Relaxed structures from a DFT study of interstitial C next to interstitial O in SiC (P63mc); 4H polytype

They can include metastable forms, forms that only their symmetry keeps from distorting, and reference structures, such as a clean host or a free molecule. Many lattices were held, and may come from another functional. Learned potentials proposed many of the starting structures, and made any amorphous part.

A supercell with the defect (49 C, 1 O and 48 Si atoms), relaxed in r2SCAN:
98
Lattice="9.2337 5.3311 0 -9.2337 5.3311 0 0 5.3311 10.0772" pbc="T T T"
Si 4.614 2.67 0.002
Si -9.215 5.329 0.01
Si -6.145 5.336 0.013
Si 3.07 5.336 0.013
Si 1.554 7.994 0.029
C -1.549 2.57 1.754
C -3.083 5.324 1.85
C 6.144 5.267 1.842
C 1.541 2.666 1.888
C -6.147 5.312 1.904
C 0 5.32 1.854
C 3.064 5.315 1.904
C -4.631 7.962 1.896
C -1.543 7.972 1.891
C 1.545 7.966 1.911
C 4.598 8.001 1.868
C 0.009 10.623 1.883
Si -1.545 4.375 2.182
Si 0.028 1.725 2.439
Si 6.095 7.025 2.387
Si -4.599 4.434 2.532
Si 1.522 4.434 2.534
Si 4.601 4.406 2.513
Si -6.162 7.089 2.531
Si -3.081 7.095 2.527
Si -0.007 7.09 2.529
Si 3.081 7.092 2.539
Si -1.543 9.745 2.503
Si 1.552 9.744 2.526
O -1.544 3.899 3.768
C 6.028 6.924 4.234
C 0.027 12.349 4.336
C 1.512 4.444 4.433
C -6.187 7.096 4.424
C -3.106 7.138 4.423
C 0.016 7.119 4.43
C 3.097 7.11 4.426
C -4.658 9.735 4.408
C -1.539 9.746 4.399
C 1.562 9.752 4.417
C 4.659 9.781 4.43
Si 7.601 7.692 4.574
Si 3.077 5.336 5.046
Si -7.731 7.996 5.047
Si -4.657 7.995 5.045
Si -1.541 7.989 5.041
Si 1.568 7.997 5.047
Si 4.677 7.995 5.049
Si -3.111 10.584 5.003
Si 0.014 10.612 5.025
Si 3.084 10.656 5.05
C -1.533 4.602 5.066
Si -3.168 5.444 5.199
Si 0.105 5.423 5.2
C 7.293 8.73 5.911
C -4.63 8.031 6.931
C -1.529 8.009 6.926
C 1.558 8.018 6.934
C 4.622 7.994 6.932
C -6.152 10.683 6.933
C -3.066 10.694 6.892
C 0.006 10.675 6.907
C 3.084 10.68 6.937
C 1.546 13.345 6.931
C 0.063 5.384 7.051
C 6.098 10.772 7.053
C -1.45 13.424 7.206
Si -3.077 8.908 7.533
Si 0.013 8.901 7.538
Si 6.156 8.928 7.523
Si -4.611 11.57 7.548
Si -1.52 11.596 7.548
Si 1.541 11.566 7.55
Si -1.54 6.242 7.589
Si 1.581 6.267 7.615
Si -6.155 8.913 7.554
Si 3.096 8.901 7.56
Si 4.582 11.61 7.618
Si 0.078 14.258 7.673
C -1.535 6.184 9.447
C -3.081 8.889 9.424
C 0.003 8.887 9.43
C -4.621 11.556 9.442
C -1.537 11.556 9.44
C 1.542 11.561 9.446
C 1.562 6.243 9.495
C -6.165 8.901 9.451
C 3.08 8.899 9.457
C 6.114 8.89 9.465
C 4.59 11.576 9.492
C 0.04 14.224 9.531
Si -1.539 7.953 9.983
Si -3.088 10.675 10.029
Si 0.01 10.674 10.034
Si -4.631 8.018 10.064
Si 1.55 8.016 10.075
Si 6.136 10.634 10.05
Si -1.554 13.344 10.06

A supercell with the defect (49 C, 1 O and 48 Si atoms), relaxed in HSE06:
98
Lattice="9.2337 5.3311 0 -9.2337 5.3311 0 0 5.3311 10.0772" pbc="T T T"
Si 4.613 2.67 0.003
Si -9.215 5.329 0.009
Si -6.145 5.336 0.013
Si 3.07 5.336 0.013
Si 1.554 7.994 0.029
C -1.549 2.569 1.757
C 6.144 5.266 1.842
C 1.542 2.667 1.888
C -6.147 5.312 1.904
C -3.083 5.324 1.85
C 0 5.319 1.855
C 3.065 5.316 1.905
C -4.631 7.962 1.897
C -1.543 7.971 1.891
C 1.545 7.966 1.912
C 4.598 8.002 1.867
C 0.009 10.623 1.883
Si -1.545 4.373 2.184
Si 0.029 1.725 2.439
Si 6.093 7.025 2.385
Si -4.6 4.434 2.532
Si 1.523 4.435 2.535
Si 4.601 4.406 2.513
Si -6.162 7.089 2.532
Si -3.082 7.096 2.528
Si -0.006 7.09 2.529
Si 3.082 7.093 2.54
Si -1.543 9.745 2.503
Si 1.552 9.744 2.526
O -1.544 3.901 3.774
C 6.026 6.921 4.231
C 0.028 12.348 4.334
C 1.513 4.444 4.433
C -6.187 7.095 4.424
C -3.106 7.136 4.424
C 0.017 7.119 4.43
C 3.099 7.11 4.427
C -4.658 9.733 4.408
C -1.538 9.746 4.4
C 1.563 9.752 4.417
C 4.659 9.781 4.431
Si 7.6 7.689 4.572
Si 3.078 5.336 5.046
Si -7.73 7.996 5.046
Si -4.657 7.993 5.045
Si -1.542 7.987 5.041
Si 1.569 7.997 5.047
Si -3.112 10.581 5.003
Si 0.014 10.611 5.024
Si 3.085 10.655 5.049
C -1.531 4.596 5.055
Si 4.682 7.996 5.051
Si -3.166 5.439 5.202
Si 0.105 5.422 5.201
C 7.292 8.731 5.907
C -4.63 8.031 6.932
C -1.529 8.01 6.926
C 1.558 8.019 6.935
C 4.622 7.994 6.934
C -6.152 10.683 6.934
C -3.066 10.694 6.893
C 0.006 10.677 6.907
C 3.085 10.681 6.937
C 1.546 13.345 6.93
C 0.063 5.385 7.052
C 6.099 10.771 7.055
C -1.454 13.429 7.201
Si -3.076 8.909 7.533
Si 0.013 8.902 7.539
Si 6.154 8.929 7.526
Si -4.611 11.57 7.549
Si -1.521 11.599 7.547
Si 1.541 11.567 7.55
Si -1.539 6.242 7.589
Si 1.581 6.268 7.616
Si -6.156 8.914 7.554
Si 3.096 8.902 7.561
Si 4.582 11.61 7.618
Si 0.077 14.26 7.672
C -1.535 6.184 9.448
C -3.08 8.89 9.425
C 0.002 8.888 9.431
C -4.622 11.556 9.442
C -1.537 11.557 9.439
C 1.543 11.561 9.446
C 1.562 6.243 9.496
C -6.166 8.901 9.451
C 3.08 8.9 9.457
C 6.113 8.89 9.466
C 4.59 11.577 9.492
C 0.039 14.223 9.531
Si -1.54 7.953 9.983
Si 6.136 10.635 10.049
Si -3.087 10.676 10.029
Si 0.01 10.674 10.033
Si -4.632 8.019 10.063
Si 1.55 8.017 10.075
Si -1.555 13.345 10.058

A supercell with the defect (49 C, 1 O and 48 Si atoms), relaxed in PBEsol:
98
Lattice="9.2337 5.3311 0 -9.2337 5.3311 0 0 5.3311 10.0772" pbc="T T T"
Si 4.609 2.669 0.005
Si -9.215 5.33 0.009
Si -6.146 5.336 0.014
Si 3.07 5.337 0.014
Si 1.555 7.993 0.03
C -1.549 2.568 1.758
C -3.086 5.329 1.849
C 6.145 5.265 1.843
C 1.543 2.669 1.888
C -6.147 5.312 1.905
C 0.004 5.324 1.852
C 3.066 5.317 1.905
C -4.632 7.962 1.897
C -1.543 7.972 1.89
C 1.547 7.965 1.912
C 4.597 8.005 1.868
C 0.01 10.622 1.884
Si -1.544 4.379 2.172
Si 0.03 1.726 2.439
Si 6.095 7.027 2.384
Si -4.599 4.436 2.533
Si 1.524 4.437 2.535
Si 4.602 4.406 2.514
Si -6.163 7.088 2.532
Si -3.082 7.097 2.528
Si -0.006 7.091 2.529
Si 3.084 7.093 2.542
Si -1.542 9.746 2.504
Si 1.553 9.744 2.526
O -1.538 3.898 3.769
C 6.018 6.918 4.234
C 0.039 12.344 4.335
C 1.514 4.444 4.431
C -6.188 7.093 4.424
C -3.106 7.14 4.422
C 0.017 7.121 4.428
C 3.102 7.111 4.429
C -4.661 9.732 4.408
C -1.537 9.747 4.4
C 1.566 9.75 4.417
C 4.661 9.782 4.429
Si 7.605 7.672 4.571
Si 3.077 5.337 5.046
Si -7.728 7.997 5.046
Si -4.659 7.992 5.046
Si -1.541 7.987 5.041
Si 1.57 7.996 5.047
Si -3.114 10.576 5.006
Si 0.018 10.606 5.025
Si 3.086 10.654 5.05
C -1.53 4.593 5.058
Si 4.684 7.999 5.053
Si -3.169 5.443 5.199
Si 0.11 5.425 5.199
C 7.298 8.735 5.907
C -4.63 8.03 6.931
C -1.529 8.007 6.926
C 1.558 8.018 6.934
C 4.622 7.995 6.935
C -6.153 10.683 6.933
C -3.067 10.692 6.893
C 0.005 10.676 6.907
C 3.084 10.68 6.937
C 1.545 13.345 6.929
C 0.063 5.382 7.053
C 6.098 10.767 7.056
C -1.459 13.428 7.195
Si -3.077 8.907 7.532
Si 0.012 8.901 7.537
Si 6.144 8.93 7.54
Si -4.612 11.569 7.549
Si -1.522 11.597 7.543
Si 1.539 11.567 7.549
Si -1.539 6.24 7.586
Si 1.583 6.269 7.617
Si -6.157 8.914 7.553
Si 3.095 8.902 7.561
Si 4.578 11.612 7.62
Si 0.079 14.258 7.672
C -1.536 6.181 9.447
C -6.167 8.902 9.449
C -3.081 8.89 9.425
C 0.001 8.888 9.431
C -4.624 11.557 9.441
C -1.538 11.559 9.436
C 1.544 11.562 9.444
C 1.562 6.244 9.498
C 3.079 8.901 9.457
C 6.111 8.89 9.468
C 4.59 11.578 9.494
C 0.038 14.222 9.531
Si -1.54 7.953 9.98
Si -3.088 10.677 10.027
Si 0.01 10.676 10.031
Si -4.632 8.022 10.063
Si 1.549 8.019 10.076
Si 6.135 10.637 10.05
Si -1.555 13.345 10.058

A supercell with the defect (49 C, 1 O and 48 Si atoms), relaxed in RPBE:
98
Lattice="9.2337 5.3311 0 -9.2337 5.3311 0 0 5.3311 10.0772" pbc="T T T"
Si 4.611 2.669 0.004
Si -9.215 5.33 0.009
Si -6.145 5.336 0.014
Si 3.069 5.337 0.015
Si 1.556 7.993 0.03
C -1.549 2.566 1.755
C -3.087 5.329 1.847
C 6.145 5.264 1.842
C 1.542 2.669 1.889
C -6.147 5.312 1.905
C 0.005 5.324 1.85
C 3.066 5.317 1.906
C -4.632 7.962 1.897
C -1.543 7.971 1.89
C 1.547 7.965 1.913
C 4.598 8.005 1.868
C 0.01 10.621 1.884
Si -1.544 4.379 2.165
Si 0.029 1.726 2.44
Si 6.095 7.026 2.383
Si -4.599 4.436 2.533
Si 1.524 4.437 2.535
Si 4.602 4.406 2.514
Si -6.162 7.089 2.532
Si -3.081 7.097 2.527
Si -0.005 7.091 2.528
Si 3.084 7.093 2.542
Si -1.542 9.745 2.503
Si 1.553 9.744 2.527
O -1.536 3.902 3.765
C 6.018 6.918 4.234
C 0.037 12.345 4.337
C 1.513 4.444 4.431
C -6.188 7.094 4.423
C -3.106 7.138 4.421
C 0.017 7.12 4.427
C 3.101 7.111 4.429
C -4.661 9.732 4.407
C -1.538 9.747 4.399
C 1.565 9.75 4.417
C 4.659 9.782 4.429
Si 7.603 7.676 4.572
Si 3.077 5.337 5.046
Si -7.728 7.997 5.046
Si -4.658 7.992 5.045
Si -1.541 7.987 5.04
Si 1.57 7.996 5.047
Si -3.113 10.577 5.005
Si 0.016 10.607 5.025
Si 3.086 10.654 5.05
C -1.53 4.602 5.066
Si 4.682 7.999 5.053
Si -3.172 5.444 5.202
Si 0.112 5.427 5.202
C 7.288 8.733 5.909
C -4.631 8.031 6.931
C -1.529 8.008 6.925
C 1.558 8.018 6.934
C 4.62 7.994 6.936
C -6.152 10.683 6.933
C -3.067 10.693 6.893
C 0.005 10.675 6.907
C 3.084 10.68 6.937
C 1.546 13.345 6.929
C 0.064 5.384 7.056
C 6.096 10.77 7.059
C -1.455 13.422 7.202
Si -3.077 8.907 7.532
Si 0.013 8.901 7.537
Si 6.146 8.929 7.535
Si -4.612 11.569 7.549
Si -1.522 11.594 7.545
Si 1.54 11.567 7.549
Si -1.539 6.241 7.588
Si 1.584 6.269 7.618
Si -6.157 8.914 7.553
Si 3.095 8.902 7.562
Si 4.577 11.613 7.621
Si 0.08 14.258 7.673
C -1.536 6.181 9.447
C -6.166 8.902 9.45
C -3.081 8.89 9.424
C 0.002 8.888 9.43
C -4.623 11.557 9.441
C -1.538 11.557 9.437
C 1.544 11.562 9.443
C 1.562 6.244 9.498
C 3.079 8.901 9.457
C 6.112 8.889 9.465
C 4.589 11.578 9.495
C 0.039 14.222 9.533
Si -1.54 7.952 9.978
Si 6.135 10.636 10.049
Si -3.089 10.676 10.027
Si 0.011 10.675 10.03
Si -4.632 8.021 10.064
Si 1.549 8.018 10.076
Si -1.555 13.344 10.057
